Relaxed surfaces of PdGa4Cr6 (I4/mmm)

Miller indices refer to the conventional cell with roughly a = 3.0 Å, c = 96.4 Å. A slab's termination, or an adsorbate's site, needn't be the most stable one. Unless it was free, the lattice is the bulk crystal's, which may come from another functional.

A (001) slab (36 Cr, 24 Ga and 6 Pd atoms, net moment 0.8 μB), relaxed in r2SCAN with the first 56 atoms held:
66
Lattice="4.301 0 0 0 4.301 0 0 0 63.3162" pbc="T T F"
Pd 2.151 0 11.877
Pd 0 2.151 11.877
Ga 0 0 13.4
Ga 2.151 2.151 13.4
Cr 2.151 0 14.93
Cr 0 2.151 14.93
Cr 0 0 16.267
Cr 2.151 2.151 16.267
Ga 2.151 0 17.779
Ga 0 2.151 17.779
Cr 0 0 19.299
Cr 2.151 2.151 19.299
Cr 2.151 0 20.668
Cr 0 2.151 20.668
Ga 0 0 22.191
Ga 2.151 2.151 22.191
Cr 2.151 0 23.712
Cr 0 2.151 23.712
Cr 0 0 25.08
Cr 2.151 2.151 25.08
Ga 2.151 0 26.602
Ga 0 2.151 26.602
Cr 0 0 28.122
Cr 2.151 2.151 28.122
Cr 2.151 0 29.492
Cr 0 2.151 29.492
Ga 0 0 31.013
Ga 2.151 2.151 31.013
Cr 2.151 0 32.534
Cr 0 2.151 32.534
Cr 0 0 33.904
Cr 2.151 2.151 33.904
Ga 2.151 0 35.425
Ga 0 2.151 35.425
Cr 0 0 36.947
Cr 2.151 2.151 36.947
Cr 2.151 0 38.316
Cr 0 2.151 38.316
Ga 0 0 39.837
Ga 2.151 2.151 39.837
Cr 2.151 0 41.358
Cr 0 2.151 41.358
Cr 0 0 42.726
Cr 2.151 2.151 42.726
Ga 2.151 0 44.247
Ga 0 2.151 44.247
Cr 0 0 45.77
Cr 2.151 2.151 45.77
Cr 2.151 0 47.139
Cr 0 2.151 47.139
Ga 0 0 48.659
Ga 2.151 2.151 48.659
Cr 2.151 0 50.171
Cr 0 2.151 50.171
Cr 0 0 51.509
Cr 2.151 2.151 51.509
Ga 0 0 7.372
Pd 2.151 0 8.76
Pd 0 2.151 8.76
Ga 2.151 2.151 10.184
Ga 0 0 10.343
Ga 0 2.151 52.964
Ga 2.151 0 53.102
Pd 0 0 54.528
Pd 2.151 2.151 54.528
Ga 0 2.151 55.875

A (001) slab (18 Cr, 12 Ga and 3 Pd atoms, net moment 0.7 μB), relaxed in r2SCAN with the first 27 atoms held:
33
Lattice="3.0413 0 0 0 3.0413 0 0 0 61.7939" pbc="T T F"
Ga 1.521 1.521 11.52
Cr 0 0 13.039
Cr 1.521 1.521 14.409
Ga 0 0 15.932
Cr 1.521 1.521 17.452
Cr 0 0 18.82
Ga 1.521 1.521 20.342
Cr 0 0 21.862
Cr 1.521 1.521 23.232
Ga 0 0 24.754
Cr 1.521 1.521 26.275
Cr 0 0 27.644
Ga 1.521 1.521 29.166
Cr 0 0 30.687
Cr 1.521 1.521 32.057
Ga 0 0 33.577
Cr 1.521 1.521 35.099
Cr 0 0 36.467
Ga 1.521 1.521 37.988
Cr 0 0 39.51
Cr 1.521 1.521 40.88
Ga 0 0 42.399
Cr 1.521 1.521 43.912
Cr 0 0 45.249
Ga 1.521 1.521 46.779
Pd 0 0 48.302
Ga 1.521 1.521 49.917
Ga 0 0 7.234
Cr 1.521 1.521 8.585
Cr 0 0 10.015
Pd 0 0 51.366
Ga 1.521 1.521 53.099
Pd 0 0 54.41
